Relaxed point defects in SnZr8N4Al2Pb3Mg (Pmn21)

Each is one defect in a periodic cell, named by the atoms that it adds and removes. Nearby atoms may have rearranged, and its site needn't be the most stable one. Unless it was free, the lattice is the bulk crystal's, which may come from another functional.

One interstitial He atom (Al8HeMg4N16Pb12Sn4Zr32), relaxed in r2SCAN with the lattice free:
77
Lattice="-3.2908 0.1273 5.6995 6.582 -0.1152 0.001 2.6115 38.7306 0.4658" pbc="T T T"
Sn 6.514 -0.1 0.066
Sn 3.224 -0.043 0.066
Zr 5.667 29.143 0.648
Zr 2.378 29.201 0.647
Zr 5.749 33.746 0.591
Zr 2.457 33.803 0.591
Pb 5.583 24.046 0.717
Pb 2.259 24.145 0.722
Pb 7.155 17.686 0.818
N 1.764 10.809 0.886
N 5.06 10.752 0.887
N 4.935 3.637 0.97
N 1.643 3.695 0.97
Pb 3.484 19.265 1.4
He 6.733 21.028 1.478
N 4.125 35.032 1.526
N 7.416 34.975 1.527
N 4.002 27.921 1.614
N 7.292 27.865 1.614
Zr 0.147 12.13 1.821
Zr 3.435 12.059 1.812
Zr 3.266 2.398 1.935
Zr -0.025 2.456 1.935
Al 3.351 7.23 1.874
Al 0.059 7.288 1.875
Al 2.414 31.521 2.519
Al 5.713 31.463 2.52
Zr 5.794 36.294 2.461
Zr 2.502 36.351 2.46
Zr 5.625 26.638 2.576
Zr 2.334 26.708 2.579
Pb 1.805 14.632 2.743
Pb 5.128 14.566 2.724
Zr 5.036 9.513 2.8
Zr 1.745 9.57 2.799
Mg 2.687 21.765 2.833
Sn 1.578 0.021 2.915
Sn 4.869 -0.036 2.915
Zr 4.956 4.906 2.855
Zr 1.665 4.964 2.855
Mg 3.492 17.046 3.314
Zr 4.103 33.809 3.441
Zr 0.811 33.866 3.44
Pb 0.649 24.189 3.528
Zr 4.023 29.207 3.498
Zr 0.731 29.265 3.498
Pb 3.996 24.18 3.597
N 3.413 10.811 3.733
N 0.122 10.866 3.73
N 3.289 3.701 3.82
N -0.002 3.758 3.82
Mg 0.057 17.113 3.98
Pb 5.147 19.629 4.188
Pb 1.886 19.391 4.418
N 5.771 35.038 4.377
N 2.479 35.096 4.376
N 5.643 27.926 4.462
N 2.356 27.986 4.464
Al 1.701 7.294 4.729
Al -1.582 7.352 4.727
Zr 1.789 12.107 4.667
Zr -1.503 12.166 4.667
Zr -1.67 2.519 4.785
Zr 1.621 2.462 4.785
Zr 0.856 36.415 5.31
Zr 4.148 36.357 5.311
Zr 3.974 26.706 5.43
Zr 0.692 26.774 5.43
Al 4.065 31.527 5.373
Al 0.77 31.584 5.368
Mg 0.549 21.876 5.48
Zr 3.391 9.576 5.65
Pb 3.475 14.644 5.564
Pb 0.188 14.697 5.631
Zr 0.02 5.028 5.705
Zr 3.311 4.97 5.706
Zr 0.099 9.632 5.65
